Relaxed structures from a DFT study of Bi on Ge's site at the 30° Shockley partial in Ge (Fd-3m)

They can include metastable forms and reference structures, such as a clean host or a free molecule. Learned potentials proposed many of the starting structures, and made any amorphous part.

The defect in the dipole's cell (BiGe575, charge +1), relaxed in r2SCAN:
576
Lattice="21.4749 -19.7064 0.976 20.3655 19.7064 -0.8394 0 0 16.0607" pbc="T T T"
Ge 12.514 9.414 -0.341
Ge 28.769 10.258 -0.278
Ge 17.226 6.142 -0.164
Ge 26.492 6.964 -0.186
Ge 19.527 9.414 -0.151
Ge 26.471 9.413 -0.197
Ge 14.855 10.223 -0.219
Ge 14.885 12.693 -0.197
Ge 21.941 2.859 -0.051
Ge 17.279 3.684 -0.094
Ge 24.243 3.686 -0.077
Ge 24.187 6.14 -0.134
Ge 19.547 6.956 -0.134
Ge 21.846 10.233 -0.146
Ge 21.854 12.691 -0.117
Ge 17.223 13.507 -0.128
Ge 24.169 13.513 -0.144
Ge 24.206 15.969 -0.078
Ge 17.289 15.968 -0.049
Ge 19.626 16.807 -0.026
Ge 19.744 -0.417 0.087
Ge 15.199 0.403 0.072
Ge 22.042 0.404 0.065
Ge 12.935 -0.43 0.152
Ge 12.97 -2.9 0.286
Ge 26.887 -2.866 0.266
Ge 29.309 -6.974 0.422
Ge 10.747 -6.3 0.46
Ge 31.644 -6.139 0.523
Ge 10.741 -3.895 0.458
Ge 31.61 -3.653 0.451
Ge 8.409 -7.019 0.585
Ge 6.142 -2.895 0.7
Ge 34.017 -3.084 0.836
Ge 6.205 -0.41 0.875
Ge 3.949 0.428 0.973
Ge 41.3 -0.426 1.11
Ge 39.018 0.428 1.173
Ge 4.234 2.886 1.201
Bi 34.209 -0.384 1.284
Ge 6.603 3.685 1.28
Ge 6.647 6.151 1.367
Ge 34.569 3.764 1.503
Ge 34.587 6.211 1.539
Ge 8.997 6.933 1.578
Ge 11.345 10.254 1.639
Ge 32.238 3.068 1.738
Ge 13.713 6.132 1.745
Ge 29.954 7.019 1.677
Ge 29.942 9.457 1.698
Ge 9.6 -0.654 1.791
Ge 11.435 2.808 1.751
Ge 13.755 3.667 1.83
Ge 27.665 6.159 1.81
Ge 16.042 6.953 1.826
Ge 16.032 9.415 1.804
Ge 25.313 10.227 1.82
Ge 25.314 12.677 1.844
Ge 18.458 2.861 1.938
Ge 25.415 2.866 1.932
Ge 20.77 3.68 1.944
Ge 27.706 3.704 1.868
Ge 20.713 6.135 1.883
Ge 23.025 6.955 1.874
Ge 23.003 9.409 1.858
Ge 18.36 10.232 1.853
Ge 18.378 12.693 1.884
Ge 20.703 13.515 1.9
Ge 30.02 -0.413 2.032
Ge 25.548 0.41 2.022
Ge 20.756 15.974 1.974
Ge 23.078 16.806 1.954
Ge 16.286 -0.42 2.133
Ge 23.248 -0.418 2.062
Ge 11.749 0.382 2.132
Ge 18.585 0.407 2.092
Ge 18.769 -16.805 2.192
Ge 21.094 -15.982 2.17
Ge 21.141 -13.523 2.246
Ge 21.066 -3.69 2.209
Ge 16.421 -2.875 2.224
Ge 23.379 -2.872 2.214
Ge 16.53 -12.682 2.306
Ge 23.468 -12.707 2.262
Ge 16.526 -10.231 2.332
Ge 23.481 -10.246 2.295
Ge 18.839 -9.416 2.292
Ge 25.81 -9.435 2.343
Ge 18.813 -6.962 2.279
Ge 25.794 -6.971 2.323
Ge 14.173 -6.163 2.346
Ge 21.126 -6.146 2.268
Ge 14.129 -3.71 2.291
Ge 28.077 -3.687 2.32
Ge 28.123 -6.154 2.404
Ge 9.582 -3.01 2.432
Ge 30.402 -2.833 2.405
Ge 30.489 -10.288 2.509
Ge 11.895 -9.455 2.457
Ge 11.882 -7.017 2.48
Ge 32.057 0.763 2.503
Ge 32.837 -6.967 2.572
Ge 7.255 -6.216 2.611
Ge 7.277 -3.778 2.653
Ge 35.194 -6.201 2.787
Ge 7.58 0.374 2.799
Ge 35.249 -3.735 2.887
Ge 37.611 -2.904 2.94
Ge 2.836 -0.428 2.974
Ge 0.554 0.418 3.036
Ge 37.919 -0.446 3.18
Ge 7.802 2.822 3.269
Ge 35.706 0.471 3.41
Ge 35.713 2.945 3.48
Ge 10.176 6.076 3.623
Ge 33.43 7.019 3.569
Ge 10.173 3.581 3.684
Ge 31.083 3.924 3.726
Ge 31.085 6.325 3.708
Ge 12.512 6.931 3.724
Ge 12.516 9.414 3.678
Ge 28.787 10.242 3.736
Ge 26.503 6.97 3.827
Ge 26.478 9.421 3.817
Ge 14.854 10.225 3.801
Ge 14.881 12.694 3.835
Ge 14.95 2.852 3.883
Ge 28.862 2.896 3.876
Ge 17.272 3.676 3.923
Ge 24.25 3.684 3.937
Ge 17.219 6.135 3.852
Ge 24.198 6.14 3.879
Ge 19.541 6.953 3.881
Ge 19.527 9.412 3.863
Ge 21.846 10.233 3.868
Ge 21.861 12.692 3.895
Ge 17.217 13.512 3.895
Ge 24.179 13.513 3.868
Ge 24.228 15.972 3.931
Ge 28.871 0.42 4.026
Ge 21.948 2.861 3.962
Ge 17.271 15.975 3.979
Ge 19.61 16.805 3.997
Ge 19.793 -0.415 4.088
Ge 26.613 -0.418 4.094
Ge 15.074 0.4 4.121
Ge 22.09 0.407 4.068
Ge 22.224 -16.816 4.17
Ge 17.657 -15.957 4.231
Ge 24.564 -15.987 4.193
Ge 17.594 -3.694 4.232
Ge 24.555 -3.698 4.247
Ge 19.896 -2.869 4.205
Ge 12.767 -0.456 4.231
Ge 17.681 -13.504 4.296
Ge 24.621 -13.526 4.273
Ge 19.996 -12.692 4.265
Ge 26.961 -12.717 4.34
Ge 19.997 -10.236 4.296
Ge 22.316 -9.423 4.299
Ge 15.346 -6.968 4.341
Ge 22.291 -6.966 4.285
Ge 24.613 -6.155 4.314
Ge 17.652 -6.147 4.287
Ge 12.972 -2.903 4.307
Ge 26.87 -2.866 4.289
Ge 13.07 -10.256 4.432
Ge 26.984 -10.247 4.365
Ge 15.369 -9.417 4.35
Ge 29.329 -6.954 4.439
Ge 29.324 -9.438 4.487
Ge 10.699 -6.171 4.484
Ge 31.669 -6.106 4.538
Ge 10.683 -3.708 4.49
Ge 31.677 -3.61 4.48
Ge 8.406 -7.018 4.601
Ge 6.186 -2.925 4.705
Ge 6.404 -0.459 4.821
Ge 34.063 -2.862 4.872
Ge 4.104 0.408 4.937
Ge 32.282 0.666 5.022
Ge 41.243 -0.429 5.171
Ge 4.259 2.877 5.204
Ge 34.421 -0.424 5.283
Ge 38.962 0.418 5.252
Ge 6.619 3.678 5.275
Ge 6.658 6.148 5.371
Ge 34.582 3.809 5.504
Ge 32.285 3.031 5.632
Ge 34.591 6.24 5.559
Ge 9.004 6.935 5.588
Ge 29.939 9.469 5.745
Ge 11.346 10.264 5.654
Ge 11.404 2.791 5.781
Ge 13.703 6.119 5.765
Ge 27.657 6.163 5.834
Ge 16.035 6.943 5.843
Ge 29.944 7.036 5.755
Ge 16.031 9.407 5.819
Ge 25.312 10.225 5.836
Ge 18.463 2.861 5.95
Ge 13.738 3.649 5.851
Ge 27.697 3.709 5.88
Ge 20.716 6.136 5.895
Ge 23.028 6.954 5.884
Ge 23.002 9.407 5.871
Ge 18.36 10.227 5.867
Ge 18.384 12.689 5.895
Ge 25.309 12.673 5.865
Ge 20.71 13.513 5.911
Ge 30.233 -0.372 5.954
Ge 25.407 2.868 5.957
Ge 20.773 3.68 5.957
Ge 20.766 15.972 5.981
Ge 23.091 16.807 5.959
Ge 16.324 -0.422 6.098
Ge 23.213 -0.419 6.115
Ge 18.614 0.408 6.073
Ge 25.498 0.413 6.097
Ge 18.764 -16.812 6.22
Ge 21.088 -15.98 6.194
Ge 21.063 -3.691 6.227
Ge 16.426 -2.876 6.231
Ge 23.373 -2.873 6.233
Ge 21.138 -13.521 6.266
Ge 16.536 -12.672 6.318
Ge 23.464 -12.7 6.281
Ge 16.529 -10.225 6.348
Ge 23.482 -10.239 6.311
Ge 18.841 -9.413 6.309
Ge 18.811 -6.96 6.299
Ge 25.803 -6.961 6.337
Ge 21.124 -6.146 6.286
Ge 14.135 -3.712 6.312
Ge 28.095 -3.666 6.332
Ge 11.576 0.356 6.255
Ge 11.896 -9.458 6.445
Ge 25.813 -9.427 6.36
Ge 11.887 -7.022 6.442
Ge 14.179 -6.165 6.354
Ge 28.136 -6.137 6.415
Ge 30.429 -2.808 6.405
Ge 30.494 -10.285 6.523
Ge 32.837 -6.955 6.59
Ge 7.247 -6.222 6.633
Ge 9.55 -2.999 6.58
Ge 7.255 -3.786 6.702
Ge 35.182 -6.166 6.803
Ge 35.228 -3.693 6.896
Ge 2.909 -0.426 6.931
Ge 7.396 0.413 6.922
Ge 37.588 -2.887 6.968
Ge 0.626 0.418 7.005
Ge 37.745 -0.417 7.235
Ge 9.531 -0.647 7.255
Ge 7.767 2.845 7.302
Ge 35.444 0.458 7.363
Ge 35.661 2.926 7.482
Ge 10.168 6.082 7.641
Ge 33.428 7.029 7.589
Ge 10.156 3.589 7.706
Ge 31.144 3.724 7.716
Ge 31.134 6.183 7.71
Ge 12.507 6.934 7.74
Ge 12.516 9.417 7.689
Ge 26.491 6.965 7.846
Ge 26.471 9.415 7.834
Ge 14.855 10.228 7.81
Ge 28.767 10.262 7.756
Ge 14.884 12.698 7.832
Ge 14.965 2.851 7.894
Ge 28.861 2.898 7.884
Ge 17.28 3.682 7.935
Ge 17.228 6.138 7.865
Ge 24.186 6.14 7.897
Ge 19.548 6.955 7.895
Ge 19.529 9.413 7.878
Ge 21.848 10.232 7.884
Ge 21.856 12.69 7.913
Ge 17.223 13.512 7.901
Ge 24.17 13.512 7.886
Ge 29.053 0.45 7.972
Ge 21.939 2.86 7.98
Ge 24.241 3.687 7.956
Ge 17.286 15.974 7.977
Ge 24.208 15.968 7.951
Ge 19.626 16.807 8.003
Ge 19.741 -0.417 8.119
Ge 26.751 -0.412 8.071
Ge 15.2 0.403 8.102
Ge 22.037 0.405 8.099
Ge 22.243 -16.816 8.177
Ge 17.621 -15.977 8.247
Ge 24.58 -15.988 8.197
Ge 17.585 -3.692 8.25
Ge 19.887 -2.871 8.222
Ge 12.936 -0.43 8.182
Ge 17.665 -13.517 8.312
Ge 24.629 -13.527 8.281
Ge 19.984 -12.699 8.282
Ge 26.969 -12.723 8.349
Ge 19.996 -10.241 8.312
Ge 22.316 -9.423 8.315
Ge 22.297 -6.965 8.3
Ge 17.64 -6.146 8.305
Ge 24.62 -6.15 8.327
Ge 24.563 -3.69 8.259
Ge 12.97 -2.9 8.316
Ge 26.884 -2.864 8.301
Ge 26.988 -10.252 8.378
Ge 15.362 -9.422 8.367
Ge 15.334 -6.972 8.36
Ge 13.049 -10.232 8.452
Ge 29.325 -9.436 8.5
Ge 29.327 -6.952 8.454
Ge 10.747 -6.299 8.489
Ge 10.741 -3.894 8.488
Ge 31.666 -3.599 8.495
Ge 8.409 -7.015 8.616
Ge 31.662 -6.096 8.554
Ge 6.144 -2.895 8.73
Ge 34.038 -2.834 8.896
Ge 6.21 -0.41 8.904
Ge 3.957 0.429 9.001
Ge 41.303 -0.427 9.133
Ge 39.02 0.419 9.193
Ge 4.239 2.887 9.23
Ge 6.607 3.687 9.31
Ge 34.251 -0.383 9.362
Ge 6.65 6.154 9.397
Ge 34.561 3.781 9.528
Ge 34.585 6.219 9.571
Ge 8.998 6.937 9.608
Ge 29.952 7.023 9.713
Ge 29.941 9.46 9.731
Ge 11.348 10.262 9.667
Ge 9.601 -0.654 9.822
Ge 11.435 2.808 9.781
Ge 32.258 3.01 9.76
Ge 13.714 6.131 9.774
Ge 27.664 6.159 9.842
Ge 16.034 9.412 9.828
Ge 13.755 3.667 9.86
Ge 27.705 3.705 9.9
Ge 20.713 6.136 9.914
Ge 16.043 6.95 9.854
Ge 23.025 6.955 9.905
Ge 23.003 9.409 9.889
Ge 18.361 10.231 9.881
Ge 25.313 10.228 9.851
Ge 18.38 12.693 9.91
Ge 25.314 12.678 9.875
Ge 20.705 13.514 9.929
Ge 18.458 2.86 9.969
Ge 25.414 2.867 9.964
Ge 20.769 3.68 9.975
Ge 20.759 15.973 10.001
Ge 23.081 16.805 9.983
Ge 23.247 -0.418 10.095
Ge 30.086 -0.393 10.058
Ge 18.584 0.407 10.124
Ge 25.545 0.411 10.058
Ge 18.772 -16.815 10.22
Ge 21.094 -15.984 10.199
Ge 21.065 -3.69 10.239
Ge 23.377 -2.872 10.244
Ge 16.285 -0.42 10.165
Ge 11.75 0.382 10.162
Ge 21.142 -13.525 10.276
Ge 16.528 -12.68 10.336
Ge 23.468 -12.707 10.292
Ge 23.481 -10.246 10.325
Ge 18.838 -9.416 10.322
Ge 18.813 -6.962 10.309
Ge 21.126 -6.146 10.298
Ge 14.129 -3.708 10.322
Ge 16.421 -2.875 10.255
Ge 16.527 -10.231 10.362
Ge 25.811 -9.434 10.373
Ge 25.796 -6.97 10.352
Ge 14.173 -6.161 10.377
Ge 28.125 -6.15 10.433
Ge 28.081 -3.684 10.35
Ge 30.401 -2.822 10.425
Ge 32.235 0.65 10.384
Ge 30.493 -10.283 10.538
Ge 11.893 -9.449 10.489
Ge 11.881 -7.013 10.511
Ge 9.583 -3.01 10.462
Ge 32.844 -6.958 10.595
Ge 7.254 -6.214 10.643
Ge 7.277 -3.777 10.685
Ge 35.193 -6.174 10.801
Ge 7.581 0.374 10.83
Ge 35.245 -3.706 10.877
Ge 37.612 -2.899 10.967
Ge 2.844 -0.428 10.999
Ge 0.565 0.418 11.055
Ge 37.901 -0.44 11.189
Ge 35.648 0.41 11.257
Ge 7.803 2.822 11.3
Ge 35.703 2.894 11.473
Ge 33.426 7.026 11.595
Ge 10.174 3.581 11.714
Ge 31.096 3.892 11.734
Ge 10.177 6.076 11.652
Ge 31.091 6.299 11.729
Ge 12.516 9.414 11.703
Ge 12.512 6.931 11.753
Ge 26.477 9.421 11.849
Ge 14.856 10.222 11.822
Ge 28.786 10.243 11.768
Ge 14.884 12.689 11.838
Ge 14.95 2.852 11.914
Ge 28.868 2.893 11.903
Ge 17.219 6.136 11.882
Ge 24.198 6.14 11.91
Ge 19.541 6.953 11.912
Ge 26.502 6.971 11.857
Ge 19.527 9.412 11.893
Ge 21.846 10.233 11.899
Ge 21.861 12.692 11.926
Ge 17.218 13.509 11.921
Ge 24.179 13.514 11.899
Ge 28.902 0.421 12.038
Ge 21.948 2.862 11.993
Ge 17.272 3.676 11.954
Ge 24.249 3.685 11.967
Ge 17.276 15.971 11.996
Ge 24.227 15.972 11.962
Ge 19.613 16.804 12.023
Ge 19.792 -0.414 12.12
Ge 26.637 -0.416 12.116
Ge 22.089 0.407 12.099
Ge 22.228 -16.816 12.196
Ge 24.566 -15.987 12.222
Ge 19.896 -2.869 12.236
Ge 15.074 0.4 12.152
Ge 17.64 -15.974 12.251
Ge 17.675 -13.517 12.322
Ge 24.622 -13.526 12.302
Ge 19.991 -12.698 12.293
Ge 19.994 -10.24 12.325
Ge 22.314 -9.426 12.328
Ge 22.291 -6.968 12.315
Ge 24.612 -6.156 12.343
Ge 17.652 -6.147 12.318
Ge 17.594 -3.694 12.263
Ge 24.555 -3.698 12.275
Ge 12.972 -2.902 12.339
Ge 26.868 -2.865 12.314
Ge 12.767 -0.456 12.261
Ge 26.961 -12.717 12.369
Ge 26.985 -10.248 12.394
Ge 15.368 -9.416 12.379
Ge 15.346 -6.967 12.371
Ge 13.067 -10.252 12.462
Ge 29.325 -9.438 12.516
Ge 29.331 -6.955 12.466
Ge 10.699 -6.169 12.516
Ge 10.683 -3.708 12.522
Ge 31.681 -3.612 12.495
Ge 8.406 -7.017 12.633
Ge 31.671 -6.106 12.561
Ge 6.186 -2.925 12.737
Ge 34.076 -2.875 12.881
Ge 6.402 -0.459 12.852
Ge 4.101 0.407 12.968
Ge 32.309 0.643 12.954
Ge 34.447 -0.434 13.21
Ge 41.256 -0.431 13.184
Ge 38.981 0.419 13.243
Ge 4.257 2.876 13.234
Ge 6.618 3.676 13.305
Ge 6.657 6.145 13.401
Ge 34.581 3.802 13.492
Ge 32.295 2.994 13.638
Ge 34.592 6.235 13.574
Ge 9.002 6.931 13.618
Ge 11.345 10.256 13.681
Ge 11.404 2.79 13.812
Ge 13.702 6.12 13.794
Ge 29.949 7.025 13.773
Ge 16.029 9.409 13.845
Ge 29.942 9.46 13.771
Ge 13.737 3.649 13.881
Ge 27.699 3.707 13.904
Ge 20.716 6.137 13.926
Ge 27.659 6.161 13.862
Ge 16.034 6.944 13.872
Ge 23.027 6.954 13.916
Ge 23.001 9.408 13.903
Ge 18.359 10.226 13.897
Ge 25.311 10.225 13.867
Ge 18.383 12.688 13.924
Ge 25.308 12.673 13.896
Ge 20.708 13.514 13.942
Ge 30.268 -0.372 13.962
Ge 18.463 2.862 13.981
Ge 25.409 2.868 13.985
Ge 20.773 3.681 13.988
Ge 20.764 15.973 14.01
Ge 23.089 16.807 13.99
Ge 16.324 -0.422 14.129
Ge 23.22 -0.42 14.141
Ge 18.613 0.408 14.105
Ge 25.509 0.412 14.116
Ge 18.765 -16.812 14.238
Ge 21.089 -15.981 14.219
Ge 21.138 -13.522 14.293
Ge 16.536 -12.674 14.342
Ge 23.464 -12.702 14.31
Ge 23.48 -10.241 14.34
Ge 18.841 -9.414 14.338
Ge 18.811 -6.961 14.329
Ge 21.124 -6.146 14.316
Ge 14.135 -3.713 14.343
Ge 21.063 -3.691 14.257
Ge 16.426 -2.877 14.262
Ge 23.374 -2.873 14.262
Ge 11.575 0.355 14.285
Ge 16.529 -10.226 14.376
Ge 25.812 -9.43 14.389
Ge 25.801 -6.964 14.365
Ge 14.179 -6.166 14.385
Ge 28.133 -6.143 14.441
Ge 28.091 -3.67 14.356
Ge 30.424 -2.813 14.413
Ge 11.896 -9.46 14.476
Ge 11.887 -7.023 14.474
Ge 30.492 -10.29 14.552
Ge 32.834 -6.965 14.613
Ge 9.549 -2.999 14.612
Ge 7.246 -6.221 14.664
Ge 7.254 -3.786 14.733
Ge 35.191 -6.204 14.815
Ge 35.25 -3.741 14.875
Ge 37.6 -2.905 14.994
Ge 2.902 -0.425 14.962
Ge 0.617 0.417 15.034
Ge 7.393 0.412 14.955
Ge 37.821 -0.438 15.239
Ge 35.583 0.522 15.17
Ge 9.53 -0.647 15.286
Ge 7.765 2.844 15.334
Ge 35.676 2.972 15.482
Ge 33.432 7.018 15.611
Ge 10.154 3.587 15.736
Ge 31.144 3.714 15.72
Ge 10.167 6.08 15.672
Ge 31.137 6.176 15.731
Ge 12.506 6.932 15.77
Ge 14.965 2.851 15.925
Ge 28.86 2.898 15.91
Ge 29.061 0.45 15.976
Ge 26.756 -0.414 16.093
Ge 22.238 -16.817 16.206
Ge 24.575 -15.991 16.227
Ge 17.64 -15.96 16.269
Ge 17.671 -13.504 16.339
Ge 24.625 -13.531 16.311
Ge 19.99 -12.694 16.311
Ge 19.998 -10.237 16.341
Ge 22.318 -9.421 16.345
Ge 22.298 -6.963 16.33
Ge 17.64 -6.147 16.335
Ge 17.585 -3.692 16.28
Ge 24.564 -3.69 16.289
Ge 19.888 -2.871 16.252
Ge 26.965 -12.73 16.379
Ge 26.981 -10.261 16.407
Ge 15.363 -9.424 16.396
Ge 15.334 -6.974 16.39
Ge 24.621 -6.15 16.357
Ge 13.052 -10.24 16.481
Ge 29.317 -9.453 16.53
